Relaxed structures from a DFT study of Zr on C's site at the coherent twin boundary on (111) in C (Fd-3m)

They can include metastable forms and reference structures, such as a clean host or a free molecule. Learned potentials proposed many of the starting structures, and made any amorphous part.

A guest at one site (C431Zr), relaxed in r2SCAN:
432
Lattice="7.5515 -4.3599 0 0 8.7197 0 0 0 37.0507" pbc="T T T"
C 6.277 -2.171 1.457
C 2.527 -0.005 1.464
C 5.036 0.001 1.486
C 7.55 0 1.486
C 1.259 2.191 1.464
C 3.792 2.189 1.457
C 6.294 2.178 1.486
C 2.519 4.36 1.486
C 5.033 4.361 1.486
C 7.543 4.355 1.464
C 1.259 6.521 1.457
C 3.775 6.538 1.486
C 7.518 -2.887 1.947
C 2.551 1.473 1.947
C 1.259 7.954 1.947
C 5.033 -2.906 1.998
C 3.78 -0.729 1.998
C 6.291 -0.725 1.998
C 5.037 1.454 1.998
C 1.259 3.638 1.998
C 3.778 3.635 1.998
C 6.289 3.631 1.998
C 0 5.811 1.998
C 2.518 5.811 1.998
C 7.535 -2.897 3.466
C 3.784 -0.731 3.55
C 2.534 1.463 3.466
C 1.259 3.642 3.55
C 6.286 3.629 3.55
C 1.259 7.974 3.466
C 6.296 -0.727 3.551
C 5.033 1.451 3.551
C 7.551 1.456 3.551
C 3.773 3.633 3.551
C 2.519 5.816 3.551
C 5.036 5.811 3.551
C 1.259 0.727 3.654
C 2.529 -1.45 4.063
C 5.044 -1.458 4.073
C 3.779 0.716 4.063
C 6.293 0.727 4.071
C 0.008 2.915 4.063
C 2.509 2.915 4.063
C 5.025 2.901 4.073
C 7.541 2.91 4.063
C 1.259 5.097 4.073
C 3.776 5.087 4.071
C 6.29 5.075 4.063
C 5.051 -1.462 5.627
C 7.543 -1.388 5.646
Zr 1.259 0.727 5.571
C 3.837 0.702 5.646
C 6.293 0.727 5.63
C 5.019 2.898 5.627
C 7.5 2.867 5.646
C 2.526 2.972 5.646
C 1.259 5.105 5.627
C 3.776 5.087 5.63
C 6.233 5.062 5.646
C 2.57 7.227 5.646
C 5.083 -0.007 6.144
C 7.534 0.046 6.144
C 6.263 2.142 6.144
C 2.535 4.406 6.144
C 4.986 4.353 6.144
C 3.807 6.502 6.144
C 6.295 -2.181 6.157
C 3.774 2.179 6.157
C 1.259 6.542 6.157
C 2.813 -0.171 6.283
C 1.259 2.522 6.283
C 7.256 4.189 6.283
C 6.291 -2.179 7.703
C 2.57 -0.03 7.742
C 5.049 -0.005 7.709
C 7.549 0.015 7.709
C 1.259 2.241 7.742
C 3.778 2.181 7.703
C 6.281 2.17 7.709
C 7.499 4.33 7.742
C 2.52 4.375 7.709
C 5.02 4.355 7.709
C 1.259 6.538 7.703
C 3.788 6.53 7.709
C 7.543 -2.901 8.223
C 6.299 -0.723 8.225
C 5.035 1.446 8.225
C 2.526 1.459 8.223
C 7.545 1.457 8.225
C 3.77 3.637 8.225
C 2.524 5.817 8.225
C 5.034 5.806 8.225
C 1.259 7.983 8.223
C 3.806 -0.744 8.27
C 6.264 3.616 8.269
C 1.259 3.668 8.27
C 7.549 -2.905 9.79
C 3.794 -0.737 9.811
C 6.298 -0.726 9.794
C 5.033 1.449 9.794
C 2.52 1.455 9.79
C 7.549 1.457 9.794
C 3.771 3.634 9.794
C 6.275 3.623 9.811
C 1.259 3.654 9.811
C 2.52 5.817 9.794
C 5.036 5.809 9.794
C 1.259 7.99 9.79
C 6.294 -2.18 10.308
C 2.521 -0.002 10.307
C 5.041 -0.002 10.318
C 7.55 0.007 10.318
C 1.259 2.184 10.307
C 3.775 2.18 10.308
C 6.288 2.176 10.318
C 2.519 4.366 10.318
C 5.028 4.358 10.318
C 7.548 4.358 10.308
C 1.259 6.541 10.308
C 3.781 6.536 10.318
C 6.294 -2.18 11.847
C 0 0 11.846
C 2.518 0 11.846
C 1.259 2.18 11.846
C 3.776 2.18 11.847
C 1.259 6.54 11.847
C 5.038 0 11.852
C 7.55 0.003 11.852
C 6.292 2.177 11.852
C 2.519 4.363 11.852
C 5.031 4.36 11.852
C 3.777 6.537 11.852
C 6.293 -3.633 12.36
C 2.518 -1.453 12.36
C 5.036 -1.454 12.362
C 1.259 0.727 12.358
C 3.776 0.727 12.36
C 6.293 0.727 12.367
C 0 2.907 12.36
C 2.517 2.907 12.36
C 5.033 2.906 12.362
C 1.259 5.088 12.362
C 3.776 5.087 12.367
C 0 7.266 12.36
C 6.293 -3.633 13.898
C 2.517 -1.453 13.898
C 5.035 -1.453 13.899
C 1.259 0.727 13.897
C 3.776 0.727 13.898
C 6.293 0.727 13.902
C 0 2.907 13.898
C 2.517 2.907 13.898
C 5.034 2.906 13.899
C 1.259 5.087 13.899
C 3.776 5.087 13.902
C 0 7.267 13.898
C 5.035 -2.906 14.412
C 1.259 -0.726 14.41
C 3.776 -0.726 14.41
C 6.293 -0.727 14.412
C 0 1.453 14.41
C 2.517 1.453 14.41
C 5.034 1.453 14.412
C 1.259 3.633 14.41
C 3.776 3.633 14.412
C 6.293 3.633 14.41
C 0 5.814 14.412
C 2.517 5.814 14.412
C 5.035 -2.906 15.949
C 1.259 -0.726 15.948
C 3.776 -0.726 15.948
C 6.293 -0.727 15.949
C 0 1.453 15.948
C 2.517 1.453 15.948
C 5.034 1.453 15.949
C 1.259 3.633 15.948
C 3.776 3.633 15.949
C 6.293 3.633 15.948
C 0 5.814 15.949
C 2.517 5.814 15.949
C 3.776 -2.18 16.461
C 6.293 -2.18 16.461
C 0 0 16.46
C 2.517 0 16.46
C 5.034 0 16.461
C 1.259 2.18 16.46
C 3.776 2.18 16.461
C 6.293 2.18 16.461
C 0 4.36 16.461
C 2.517 4.36 16.461
C 5.035 4.36 16.461
C 1.259 6.54 16.461
C 3.776 -2.18 17.998
C 6.293 -2.18 17.998
C 0 0 17.998
C 2.517 0 17.998
C 5.034 0 17.998
C 1.259 2.18 17.998
C 3.776 2.18 17.998
C 6.293 2.18 17.998
C 0 4.36 17.998
C 2.517 4.36 17.998
C 5.035 4.36 17.998
C 1.259 6.54 17.998
C 6.293 -3.633 18.51
C 2.517 -1.453 18.51
C 5.035 -1.453 18.51
C 1.259 0.727 18.51
C 3.776 0.727 18.51
C 6.293 0.727 18.51
C 0 2.907 18.51
C 2.517 2.907 18.51
C 5.034 2.907 18.51
C 1.259 5.087 18.51
C 3.776 5.087 18.51
C 0 7.267 18.51
C 6.293 -3.633 20.048
C 2.517 -1.453 20.048
C 5.035 -1.453 20.048
C 1.259 0.727 20.048
C 3.776 0.727 20.048
C 6.293 0.727 20.048
C 0 2.907 20.048
C 2.517 2.907 20.048
C 5.034 2.907 20.048
C 1.259 5.087 20.048
C 3.776 5.087 20.048
C 0 7.267 20.048
C 5.035 -2.906 20.56
C 1.259 -0.726 20.56
C 3.776 -0.727 20.56
C 6.293 -0.727 20.56
C 0 1.453 20.56
C 2.517 1.453 20.56
C 5.034 1.453 20.56
C 1.259 3.633 20.56
C 3.776 3.633 20.56
C 6.293 3.633 20.56
C 0 5.813 20.56
C 2.517 5.813 20.56
C 5.035 -2.906 22.097
C 1.259 -0.726 22.097
C 3.776 -0.727 22.097
C 6.293 -0.727 22.097
C 0 1.453 22.097
C 2.517 1.453 22.097
C 5.035 1.453 22.097
C 1.259 3.633 22.097
C 3.776 3.633 22.097
C 6.293 3.633 22.097
C 0 5.813 22.097
C 2.517 5.813 22.097
C 3.776 -2.18 22.609
C 6.293 -2.18 22.609
C 0 0 22.609
C 2.517 0 22.609
C 5.035 0 22.609
C 1.259 2.18 22.609
C 3.776 2.18 22.609
C 6.293 2.18 22.609
C 0 4.36 22.609
C 2.517 4.36 22.609
C 5.035 4.36 22.609
C 1.259 6.54 22.609
C 3.776 -2.18 24.147
C 6.293 -2.18 24.147
C 0 0 24.147
C 2.517 0 24.147
C 5.035 0 24.147
C 1.259 2.18 24.147
C 3.776 2.18 24.147
C 6.293 2.18 24.147
C 0 4.36 24.147
C 2.517 4.36 24.147
C 5.035 4.36 24.147
C 1.259 6.54 24.147
C 6.293 -3.633 24.659
C 2.517 -1.453 24.659
C 5.035 -1.453 24.659
C 1.259 0.727 24.659
C 3.776 0.727 24.659
C 6.293 0.727 24.659
C 0 2.907 24.659
C 2.517 2.907 24.659
C 5.035 2.907 24.659
C 1.259 5.087 24.659
C 3.776 5.087 24.659
C 0 7.267 24.659
C 6.293 -3.633 26.195
C 2.517 -1.453 26.195
C 5.035 -1.453 26.195
C 1.259 0.727 26.195
C 3.776 0.727 26.195
C 6.293 0.727 26.195
C 0 2.907 26.195
C 2.517 2.907 26.195
C 5.035 2.907 26.195
C 1.259 5.087 26.195
C 3.776 5.087 26.195
C 0 7.267 26.195
C 5.035 -2.906 26.711
C 1.259 -0.727 26.711
C 3.776 -0.727 26.711
C 6.293 -0.727 26.711
C 0 1.453 26.711
C 2.517 1.453 26.711
C 5.035 1.453 26.711
C 1.259 3.633 26.711
C 3.776 3.633 26.711
C 6.293 3.633 26.711
C 0 5.813 26.711
C 2.517 5.813 26.711
C 5.035 -2.906 28.273
C 1.259 -0.727 28.273
C 3.776 -0.727 28.273
C 6.293 -0.727 28.273
C 0 1.453 28.273
C 2.517 1.453 28.273
C 5.035 1.453 28.273
C 1.259 3.633 28.273
C 3.776 3.633 28.273
C 6.293 3.633 28.273
C 0 5.813 28.273
C 2.517 5.813 28.273
C 6.293 -3.633 28.788
C 2.517 -1.453 28.788
C 5.035 -1.453 28.788
C 1.259 0.727 28.788
C 3.776 0.727 28.788
C 6.293 0.727 28.788
C 0 2.907 28.788
C 2.517 2.907 28.788
C 5.035 2.907 28.788
C 1.259 5.087 28.788
C 3.776 5.087 28.788
C 0 7.267 28.788
C 6.293 -3.633 30.325
C 2.517 -1.453 30.325
C 5.035 -1.453 30.325
C 1.259 0.727 30.324
C 3.776 0.727 30.325
C 6.293 0.727 30.324
C 0 2.907 30.325
C 2.517 2.907 30.325
C 5.035 2.907 30.325
C 1.259 5.087 30.325
C 3.776 5.087 30.324
C 0 7.267 30.325
C 3.776 -2.18 30.837
C 6.293 -2.18 30.837
C 0 0 30.837
C 2.517 0 30.837
C 5.035 0 30.837
C 1.259 2.18 30.837
C 3.776 2.18 30.837
C 6.293 2.18 30.837
C 0 4.36 30.837
C 2.517 4.36 30.837
C 5.035 4.36 30.837
C 1.259 6.54 30.837
C 3.776 -2.18 32.374
C 6.293 -2.18 32.375
C 0 0 32.374
C 2.517 0 32.374
C 5.034 0 32.374
C 1.259 2.18 32.374
C 3.776 2.18 32.375
C 6.293 2.18 32.374
C 0 4.36 32.374
C 2.518 4.36 32.374
C 5.035 4.36 32.374
C 1.259 6.54 32.375
C 5.034 -2.906 32.886
C 1.259 -0.727 32.887
C 3.775 -0.726 32.886
C 6.293 -0.726 32.886
C 0 1.453 32.887
C 2.517 1.453 32.887
C 5.035 1.454 32.886
C 1.259 3.633 32.886
C 3.776 3.634 32.886
C 6.294 3.634 32.886
C 0 5.813 32.886
C 2.518 5.813 32.886
C 5.033 -2.906 34.424
C 1.259 -0.727 34.425
C 3.775 -0.726 34.422
C 6.292 -0.726 34.424
C 0 1.454 34.425
C 2.518 1.454 34.425
C 5.036 1.454 34.424
C 1.259 3.633 34.422
C 3.777 3.634 34.424
C 6.294 3.634 34.422
C 0 5.812 34.424
C 2.517 5.812 34.424
C 6.292 -3.633 34.936
C 5.032 -1.451 34.935
C 7.551 -1.452 34.936
C 1.259 0.727 34.938
C 3.778 0.727 34.936
C 6.293 0.727 34.938
C 2.518 2.908 34.936
C 5.038 2.908 34.935
C 1.259 5.083 34.935
C 3.776 5.087 34.938
C 0 7.265 34.936
C 2.518 7.265 34.936
C 6.29 -3.632 36.473
C 5.03 -1.451 36.471
C 7.549 -1.451 36.473
C 1.259 0.727 36.476
C 3.78 0.728 36.473
C 6.293 0.727 36.479
C 2.52 2.909 36.473
C 5.039 2.909 36.471
C 1.259 5.081 36.471
C 3.776 5.087 36.479
C 0 7.263 36.473
C 2.518 7.263 36.473
C 3.775 -2.18 36.991
C 6.283 -2.174 36.978
C 2.522 -0.002 36.983
C 5.035 0.001 36.991
C 1.259 2.185 36.983
C 3.786 2.186 36.978
C 6.294 2.179 36.991
C -0.001 4.36 36.991
C 2.518 4.36 36.991
C 5.034 4.361 36.991
C 7.547 4.357 36.983
C 1.259 6.528 36.978

A guest at one site (C431Zr), relaxed in r2SCAN:
432
Lattice="7.5515 -4.3599 0 0 8.7197 0 0 0 37.0507" pbc="T T T"
C 6.298 -2.183 1.462
C 2.544 -0.016 1.459
C 5.052 -0.009 1.486
C 1.283 2.181 1.46
C 3.812 2.182 1.451
C 6.31 2.168 1.484
C 0.014 4.35 1.486
C 2.536 4.351 1.484
C 5.05 4.352 1.486
C 1.275 6.507 1.451
C 3.792 6.529 1.486
C 0.011 8.698 1.46
C 7.549 -2.906 1.945
C 2.575 1.467 1.94
C 1.275 7.935 1.94
C 5.051 -2.916 2
C 3.795 -0.738 1.998
C 6.309 -0.737 2
C 5.054 1.445 1.996
C 1.276 3.629 1.997
C 3.794 3.627 1.998
C 6.305 3.62 1.997
C 0.015 5.8 1.998
C 2.533 5.8 1.996
C 0.018 1.442 3.447
C 2.57 1.453 3.457
C 1.284 7.947 3.457
C 5.05 -2.914 3.555
C 3.792 -0.736 3.55
C 6.307 -0.737 3.555
C 1.341 0.679 3.647
C 5.046 1.442 3.55
C 1.277 3.637 3.55
C 3.786 3.627 3.553
C 6.299 3.614 3.55
C 0.011 5.807 3.553
C 2.532 5.808 3.55
C 5.051 -1.463 4.075
C 3.791 0.718 4.058
C 6.301 0.718 4.074
C 0.032 2.914 4.064
C 2.523 2.909 4.068
C 5.035 2.893 4.075
C 1.27 5.092 4.075
C 3.787 5.083 4.074
C 6.302 5.055 4.064
C 0.001 7.26 4.068
C 2.532 7.257 4.058
Zr 0.89 0.939 5.467
C 2.524 -1.451 5.63
C 5.036 -1.455 5.629
C 3.777 0.719 5.63
C 6.269 0.717 5.633
C 5.016 2.892 5.632
C 1.262 5.109 5.632
C 3.772 5.111 5.633
C 7.494 2.832 5.655
C 0.007 2.999 5.671
C 2.552 2.993 5.655
C 6.216 5.033 5.671
C 3.782 -2.181 6.143
C 5.038 -0.006 6.143
C 6.25 2.126 6.148
C 2.542 4.424 6.148
C 6.291 -2.179 6.177
C 2.611 -0.055 6.19
C 7.531 0.052 6.158
C 3.77 2.186 6.154
C 4.979 4.351 6.158
C 1.25 6.541 6.154
C 1.326 2.558 6.331
C 7.258 4.112 6.331
C 3.766 -2.169 7.702
C 6.281 -2.173 7.713
C 2.512 0.002 7.704
C 5.02 0.002 7.702
C 7.536 0.024 7.721
C 3.765 2.187 7.705
C 6.264 2.169 7.717
C 2.512 4.39 7.717
C 5.005 4.361 7.721
C 1.247 6.545 7.705
C 1.264 2.259 7.767
C 7.485 4.315 7.767
C 7.534 -2.897 8.225
C 3.767 -0.722 8.237
C 6.28 -0.715 8.227
C 2.51 1.47 8.231
C 5.017 1.451 8.227
C 7.531 1.464 8.231
C 3.756 3.645 8.231
C 2.51 5.829 8.227
C 5.017 5.818 8.227
C 1.24 7.991 8.231
C 6.243 3.618 8.287
C 1.247 3.683 8.287
C 7.536 -2.898 9.794
C 3.768 -0.723 9.797
C 6.28 -0.718 9.795
C 2.506 1.463 9.794
C 5.017 1.455 9.797
C 7.535 1.466 9.8
C 3.756 3.641 9.8
C 6.257 3.629 9.822
C 1.244 3.666 9.822
C 2.507 5.826 9.797
C 5.02 5.819 9.795
C 1.245 7.997 9.794
C 3.764 -2.172 10.314
C 6.279 -2.172 10.31
C 2.505 0.007 10.309
C 5.021 0.005 10.314
C 7.534 0.016 10.324
C 1.245 2.193 10.314
C 3.761 2.186 10.313
C 6.273 2.182 10.324
C 2.505 4.376 10.324
C 5.012 4.366 10.324
C 7.534 4.364 10.314
C 1.245 6.549 10.313
C 7.538 -4.353 11.85
C 6.28 -2.173 11.849
C 2.505 0.007 11.848
C 1.246 2.187 11.85
C 3.764 -2.173 11.852
C 5.022 0.006 11.852
C 7.535 0.01 11.856
C 3.763 2.187 11.851
C 6.278 2.183 11.857
C 2.507 4.371 11.857
C 5.017 4.368 11.856
C 1.246 6.547 11.851
C 6.28 -3.626 12.363
C 2.505 -1.446 12.362
C 5.022 -1.447 12.363
C 7.539 -1.446 12.363
C 1.246 0.733 12.362
C 3.763 0.733 12.362
C 6.279 0.733 12.37
C 2.505 2.914 12.364
C 5.02 2.913 12.366
C 7.539 2.913 12.364
C 1.246 5.095 12.366
C 3.763 5.095 12.37
C 6.282 -3.627 13.901
C 2.507 -1.447 13.901
C 5.024 -1.448 13.901
C 7.541 -1.448 13.901
C 1.248 0.732 13.9
C 3.765 0.732 13.901
C 6.281 0.732 13.904
C 2.506 2.912 13.901
C 5.023 2.912 13.902
C 7.541 2.912 13.901
C 1.248 5.093 13.902
C 3.765 5.093 13.904
C 5.024 -2.901 14.414
C 7.541 -2.901 14.413
C 1.248 -0.721 14.413
C 3.766 -0.721 14.413
C 6.283 -0.722 14.414
C 2.507 1.459 14.413
C 5.023 1.459 14.415
C 7.541 1.459 14.414
C 1.248 3.639 14.413
C 3.765 3.639 14.414
C 6.283 3.639 14.413
C 2.507 5.819 14.415
C 5.026 -2.902 15.951
C 7.543 -2.902 15.95
C 1.25 -0.722 15.95
C 3.767 -0.722 15.951
C 6.285 -0.723 15.951
C 2.509 1.458 15.95
C 5.025 1.458 15.951
C 7.543 1.458 15.951
C 1.25 3.638 15.951
C 3.767 3.638 15.951
C 6.285 3.638 15.951
C 2.509 5.818 15.951
C 7.544 -4.356 16.463
C 3.768 -2.176 16.463
C 6.285 -2.176 16.463
C 2.509 0.004 16.463
C 5.026 0.004 16.463
C 7.544 0.004 16.463
C 1.251 2.184 16.463
C 3.768 2.184 16.463
C 6.285 2.184 16.463
C 2.509 4.364 16.463
C 5.026 4.364 16.463
C 1.251 6.544 16.463
C 7.545 -4.357 18
C 3.77 -2.177 18
C 6.287 -2.177 18
C 2.511 0.003 18
C 5.028 0.003 18
C 7.545 0.003 18
C 1.253 2.183 18
C 3.77 2.183 18
C 6.287 2.183 18
C 2.511 4.363 18
C 5.028 4.363 18
C 1.252 6.543 18
C 6.287 -3.63 18.512
C 2.512 -1.45 18.512
C 5.029 -1.451 18.512
C 7.546 -1.451 18.512
C 1.253 0.729 18.512
C 3.77 0.729 18.512
C 6.287 0.729 18.512
C 2.512 2.909 18.512
C 5.029 2.909 18.512
C 7.546 2.909 18.512
C 1.253 5.089 18.512
C 3.77 5.089 18.512
C 6.289 -3.632 20.049
C 2.514 -1.452 20.049
C 5.031 -1.452 20.049
C 7.548 -1.452 20.049
C 1.255 0.728 20.049
C 3.772 0.728 20.049
C 6.289 0.728 20.049
C 2.513 2.908 20.049
C 5.031 2.908 20.049
C 7.548 2.908 20.049
C 1.255 5.088 20.049
C 3.772 5.088 20.049
C 5.031 -2.905 20.561
C 7.548 -2.905 20.561
C 1.255 -0.725 20.561
C 3.773 -0.725 20.561
C 6.29 -0.725 20.561
C 2.514 1.455 20.561
C 5.031 1.455 20.561
C 7.548 1.455 20.561
C 1.255 3.635 20.561
C 3.773 3.635 20.561
C 6.29 3.635 20.561
C 2.514 5.815 20.561
C 5.033 -2.906 22.099
C 7.55 -2.906 22.099
C 1.257 -0.726 22.099
C 3.775 -0.726 22.099
C 6.292 -0.726 22.099
C 2.516 1.454 22.099
C 5.033 1.454 22.099
C 7.55 1.454 22.099
C 1.257 3.634 22.099
C 3.775 3.634 22.099
C 6.292 3.634 22.099
C 2.516 5.813 22.099
C 3.775 -2.18 22.611
C 6.292 -2.18 22.611
C -0.001 0 22.611
C 2.516 0 22.611
C 5.034 0 22.611
C 1.258 2.18 22.611
C 3.775 2.18 22.611
C 6.292 2.18 22.611
C -0.001 4.36 22.611
C 2.516 4.36 22.611
C 5.034 4.36 22.611
C 1.258 6.54 22.611
C 3.777 -2.181 24.148
C 6.294 -2.181 24.148
C 0.001 -0.001 24.148
C 2.518 -0.001 24.148
C 5.036 -0.001 24.148
C 1.26 2.179 24.148
C 3.777 2.179 24.148
C 6.294 2.179 24.148
C 0.001 4.359 24.148
C 2.518 4.359 24.148
C 5.036 4.359 24.148
C 1.26 6.539 24.148
C 6.295 -3.635 24.66
C 2.519 -1.455 24.66
C 5.036 -1.455 24.66
C 1.26 0.725 24.66
C 3.777 0.725 24.66
C 6.295 0.725 24.66
C 0.002 2.905 24.66
C 2.519 2.905 24.66
C 5.036 2.905 24.66
C 1.26 5.085 24.66
C 3.777 5.085 24.66
C 0.002 7.265 24.66
C 6.297 -3.636 26.196
C 2.521 -1.456 26.196
C 5.038 -1.456 26.196
C 1.262 0.724 26.196
C 3.779 0.724 26.196
C 6.297 0.724 26.196
C 0.004 2.904 26.196
C 2.521 2.904 26.196
C 5.038 2.904 26.196
C 1.262 5.084 26.196
C 3.779 5.084 26.196
C 0.004 7.264 26.196
C 5.038 -2.909 26.712
C 1.263 -0.729 26.712
C 3.78 -0.729 26.712
C 6.297 -0.729 26.712
C 0.004 1.45 26.712
C 2.521 1.45 26.712
C 5.038 1.45 26.712
C 1.263 3.63 26.712
C 3.78 3.63 26.712
C 6.297 3.63 26.712
C 0.004 5.81 26.712
C 2.521 5.81 26.712
C 5.041 -2.911 28.273
C 1.265 -0.731 28.273
C 3.782 -0.731 28.273
C 6.299 -0.731 28.273
C 0.006 1.449 28.273
C 2.523 1.449 28.273
C 5.041 1.449 28.273
C 1.265 3.629 28.273
C 3.782 3.629 28.273
C 6.299 3.629 28.273
C 0.006 5.809 28.273
C 2.523 5.809 28.273
C 6.3 -3.638 28.789
C 2.524 -1.458 28.789
C 5.041 -1.458 28.789
C 1.265 0.722 28.788
C 3.783 0.722 28.789
C 6.3 0.722 28.788
C 0.007 2.902 28.789
C 2.524 2.902 28.789
C 5.041 2.902 28.789
C 1.265 5.082 28.789
C 3.783 5.082 28.788
C 0.007 7.262 28.789
C 6.302 -3.639 30.324
C 2.526 -1.459 30.324
C 5.043 -1.459 30.324
C 1.267 0.721 30.324
C 3.784 0.721 30.324
C 6.302 0.721 30.324
C 0.009 2.901 30.324
C 2.526 2.901 30.324
C 5.043 2.901 30.324
C 1.267 5.081 30.324
C 3.784 5.081 30.324
C 0.009 7.261 30.324
C 3.785 -2.186 30.837
C 6.302 -2.186 30.837
C 0.01 -0.006 30.837
C 2.526 -0.006 30.837
C 5.044 -0.006 30.837
C 1.268 2.174 30.837
C 3.785 2.174 30.837
C 6.302 2.174 30.836
C 0.009 4.354 30.836
C 2.527 4.354 30.836
C 5.044 4.354 30.836
C 1.268 6.534 30.837
C 3.787 -2.187 32.374
C 6.304 -2.187 32.374
C 0.011 -0.007 32.374
C 2.528 -0.007 32.374
C 5.045 -0.007 32.373
C 1.27 2.173 32.374
C 3.787 2.173 32.374
C 6.304 2.173 32.373
C 0.011 4.353 32.373
C 2.528 4.353 32.373
C 5.046 4.353 32.373
C 1.27 6.533 32.374
C 5.046 -2.913 32.886
C 1.27 -0.734 32.886
C 3.787 -0.734 32.885
C 6.304 -0.733 32.886
C 0.012 1.446 32.886
C 2.529 1.446 32.886
C 5.047 1.446 32.886
C 1.27 3.625 32.885
C 3.788 3.627 32.886
C 6.305 3.627 32.885
C 0.011 5.805 32.886
C 2.529 5.805 32.886
C 5.047 -2.914 34.424
C 3.789 -0.735 34.422
C 6.305 -0.734 34.424
C 0.013 1.445 34.424
C 2.531 1.445 34.424
C 5.049 1.446 34.423
C 1.272 3.624 34.421
C 3.791 3.626 34.423
C 6.307 3.626 34.421
C 0.013 5.803 34.423
C 2.531 5.803 34.423
C 1.272 7.984 34.424
C 6.305 -3.641 34.935
C 5.046 -1.46 34.935
C 1.273 0.718 34.936
C 3.792 0.718 34.935
C 6.307 0.718 34.937
C 0.013 2.899 34.935
C 2.532 2.899 34.934
C 5.052 2.901 34.933
C 1.272 5.074 34.933
C 3.79 5.078 34.937
C 0.013 7.256 34.934
C 2.532 7.256 34.935
C 5.046 -1.461 36.473
C 1.275 0.717 36.474
C 3.796 0.719 36.471
C 6.308 0.717 36.478
C 0.013 2.9 36.472
C 2.537 2.9 36.47
C 5.055 2.901 36.469
C 1.274 5.071 36.469
C 3.791 5.077 36.478
C 6.305 5.078 36.472
C 0.015 7.252 36.47
C 2.534 7.253 36.471
C 6.301 -2.185 36.98
C 2.538 -0.012 36.98
C 5.051 -0.009 36.991
C 1.276 2.176 36.98
C 3.804 2.178 36.974
C 6.309 2.17 36.989
C 0.015 4.35 36.991
C 2.534 4.35 36.989
C 5.05 4.352 36.991
C 1.274 6.516 36.974
C 3.791 6.529 36.991
C 0.012 8.706 36.98
